Relaxed structures: CuIn3As2Te2

In CuIn3As2Te2, one Cu atom in 4 was replaced by Mn or Hg. All runs used one cell of 32 atoms, in which the atoms and the lattice relaxed.

CuIn3As2Te2 (P-4m2), relaxed in r2SCAN:
{"group": "P-4m2", "cell": {"a": 4.387, "c": 12.26}, "sites": [["As", "2g", 0, 0.5, 0.3776], ["Cu", "1a", 0, 0, 0], ["In", "1d", 0, 0, 0.5], ["In", "2f", 0.5, 0.5, 0.256], ["Te", "2g", 0, 0.5, 0.8885]]}

CuIn3As2Te2 (P-4m2), relaxed in PBEsol:
{"group": "P-4m2", "cell": {"a": 4.37, "c": 12.151}, "sites": [["As", "2g", 0, 0.5, 0.377], ["Cu", "1a", 0, 0, 0], ["In", "1d", 0, 0, 0.5], ["In", "2f", 0.5, 0.5, 0.255], ["Te", "2g", 0, 0.5, 0.8909]]}

CuIn3As2Te2 (P-4m2), relaxed in r2SCAN+rVV10:
{"group": "P-4m2", "cell": {"a": 4.367, "c": 12.184}, "sites": [["As", "2g", 0, 0.5, 0.3775], ["Cu", "1a", 0, 0, 0], ["In", "1d", 0, 0, 0.5], ["In", "2f", 0.5, 0.5, 0.2558], ["Te", "2g", 0, 0.5, 0.889]]}

CuIn3As2Te2 (P-4m2), relaxed in HSE06:
{"group": "P-4m2", "cell": {"a": 4.367, "c": 12.372}, "sites": [["As", "2g", 0, 0.5, 0.3779], ["Cu", "1a", 0, 0, 0], ["In", "1d", 0, 0, 0.5], ["In", "2f", 0.5, 0.5, 0.2563], ["Te", "2g", 0, 0.5, 0.8859]]}

CuIn3As2Te2 (P-4m2), relaxed in HISS:
{"group": "P-4m2", "cell": {"a": 4.339, "c": 12.319}, "sites": [["As", "2g", 0, 0.5, 0.3783], ["Cu", "1a", 0, 0, 0], ["In", "1d", 0, 0, 0.5], ["In", "2f", 0.5, 0.5, 0.2571], ["Te", "2g", 0, 0.5, 0.8845]]}

Mn substituting for Cu in CuIn3As2Te2 (P-4m2), 1 in 4, spin-polarized, relaxed in r2SCAN:
{"group": "I-4m2", "cell": {"a": 8.845, "c": 24.647}, "sites": [["As", "8i", 0, 0.2492, 0.6898], ["As", "8i", 0, 0.2504, 0.1892], ["Cu", "2b", 0, 0, 0.5], ["Cu", "4f", 0, 0.5, 0.0029], ["In", "2c", 0, 0.5, 0.25], ["In", "2d", 0, 0.5, 0.75], ["In", "4e", 0, 0, 0.2494], ["In", "16j", 0.2445, 0.2496, 0.3703], ["Mn", "2a", 0, 0, 0], ["Te", "8i", 0, 0.2487, 0.4445], ["Te", "8i", 0, 0.2608, 0.9414]]}

Mn substituting for Cu in CuIn3As2Te2 (P-4m2), 1 in 4, spin-polarized, relaxed in PBEsol:
{"group": "I-4m2", "cell": {"a": 8.799, "c": 24.358}, "sites": [["As", "8i", 0, 0.2497, 0.6892], ["As", "8i", 0, 0.2501, 0.189], ["Cu", "2b", 0, 0, 0.5], ["Cu", "4f", 0, 0.5, 0.0025], ["In", "2c", 0, 0.5, 0.25], ["In", "2d", 0, 0.5, 0.75], ["In", "4e", 0, 0, 0.2498], ["In", "16j", 0.2454, 0.25, 0.3712], ["Mn", "2a", 0, 0, 0], ["Te", "8i", 0, 0.2488, 0.4457], ["Te", "8i", 0, 0.2587, 0.9433]]}

Mn substituting for Cu in CuIn3As2Te2 (P-4m2), 1 in 4, spin-polarized, relaxed in r2SCAN+rVV10:
{"group": "I-4m2", "cell": {"a": 8.805, "c": 24.487}, "sites": [["As", "8i", 0, 0.2492, 0.6897], ["As", "8i", 0, 0.2504, 0.1891], ["Cu", "2b", 0, 0, 0.5], ["Cu", "4f", 0, 0.5, 0.0029], ["In", "2c", 0, 0.5, 0.25], ["In", "2d", 0, 0.5, 0.75], ["In", "4e", 0, 0, 0.2494], ["In", "16j", 0.2445, 0.2496, 0.3704], ["Mn", "2a", 0, 0, 0], ["Te", "8i", 0, 0.2486, 0.4448], ["Te", "8i", 0, 0.2608, 0.9416]]}

Mn substituting for Cu in CuIn3As2Te2 (P-4m2), 1 in 4, spin-polarized, relaxed in HSE06:
{"group": "I-4m2", "cell": {"a": 8.813, "c": 24.93}, "sites": [["As", "8i", 0, 0.2493, 0.6898], ["As", "8i", 0, 0.2505, 0.1892], ["Cu", "2b", 0, 0, 0.5], ["Cu", "4f", 0, 0.5, 0.0034], ["In", "2c", 0, 0.5, 0.25], ["In", "2d", 0, 0.5, 0.75], ["In", "4e", 0, 0, 0.2494], ["In", "16j", 0.2443, 0.2495, 0.3701], ["Mn", "2a", 0, 0, 0], ["Te", "8i", 0, 0.2482, 0.4431], ["Te", "8i", 0, 0.2614, 0.94]]}

Mn substituting for Cu in CuIn3As2Te2 (P-4m2), 1 in 4, spin-polarized, relaxed in HISS:
{"group": "I-4m2", "cell": {"a": 8.759, "c": 24.813}, "sites": [["As", "8i", 0, 0.2491, 0.6901], ["As", "8i", 0, 0.2506, 0.1893], ["Cu", "2b", 0, 0, 0.5], ["Cu", "4f", 0, 0.5, 0.0034], ["In", "2c", 0, 0.5, 0.25], ["In", "2d", 0, 0.5, 0.75], ["In", "4e", 0, 0, 0.2492], ["In", "16j", 0.2442, 0.2493, 0.3696], ["Mn", "2a", 0, 0, 0], ["Te", "8i", 0, 0.2482, 0.4424], ["Te", "8i", 0, 0.262, 0.9391]]}

Hg substituting for Cu in CuIn3As2Te2 (P-4m2), 1 in 4, relaxed in r2SCAN:
{"group": "I-4m2", "cell": {"a": 8.866, "c": 24.7}, "sites": [["As", "8i", 0, 0.2479, 0.6908], ["As", "8i", 0, 0.2521, 0.1888], ["Cu", "2b", 0, 0, 0.5], ["Cu", "4f", 0, 0.5, 0.0035], ["Hg", "2a", 0, 0, 0], ["In", "2c", 0, 0.5, 0.25], ["In", "2d", 0, 0.5, 0.75], ["In", "4e", 0, 0, 0.2481], ["In", "16j", 0.243, 0.2483, 0.3696], ["Te", "8i", 0, 0.2482, 0.4443], ["Te", "8i", 0, 0.2701, 0.9386]]}

Hg substituting for Cu in CuIn3As2Te2 (P-4m2), 1 in 4, relaxed in PBEsol:
{"group": "I-4m2", "cell": {"a": 8.832, "c": 24.436}, "sites": [["As", "8i", 0, 0.248, 0.6905], ["As", "8i", 0, 0.2521, 0.1886], ["Cu", "2b", 0, 0, 0.5], ["Cu", "4f", 0, 0.5, 0.0035], ["Hg", "2a", 0, 0, 0], ["In", "2c", 0, 0.5, 0.25], ["In", "2d", 0, 0.5, 0.75], ["In", "4e", 0, 0, 0.2481], ["In", "16j", 0.2429, 0.2484, 0.3702], ["Te", "8i", 0, 0.2481, 0.4455], ["Te", "8i", 0, 0.2706, 0.9395]]}

Hg substituting for Cu in CuIn3As2Te2 (P-4m2), 1 in 4, relaxed in r2SCAN+rVV10:
{"group": "I-4m2", "cell": {"a": 8.826, "c": 24.54}, "sites": [["As", "8i", 0, 0.2478, 0.6908], ["As", "8i", 0, 0.2521, 0.1887], ["Cu", "2b", 0, 0, 0.5], ["Cu", "4f", 0, 0.5, 0.0036], ["Hg", "2a", 0, 0, 0], ["In", "2c", 0, 0.5, 0.25], ["In", "2d", 0, 0.5, 0.75], ["In", "4e", 0, 0, 0.248], ["In", "16j", 0.2429, 0.2483, 0.3697], ["Te", "8i", 0, 0.2481, 0.4446], ["Te", "8i", 0, 0.2702, 0.9388]]}

Hg substituting for Cu in CuIn3As2Te2 (P-4m2), 1 in 4, relaxed in HSE06:
{"group": "I-4m2", "cell": {"a": 8.822, "c": 24.995}, "sites": [["As", "8i", 0, 0.2482, 0.6906], ["As", "8i", 0, 0.2513, 0.1889], ["Cu", "2b", 0, 0, 0.5], ["Cu", "4f", 0, 0.5, 0.0038], ["Hg", "2a", 0, 0, 0], ["In", "2c", 0, 0.5, 0.25], ["In", "2d", 0, 0.5, 0.75], ["In", "4e", 0, 0, 0.2485], ["In", "16j", 0.2432, 0.2486, 0.3696], ["Te", "8i", 0, 0.2479, 0.443], ["Te", "8i", 0, 0.2679, 0.9383]]}
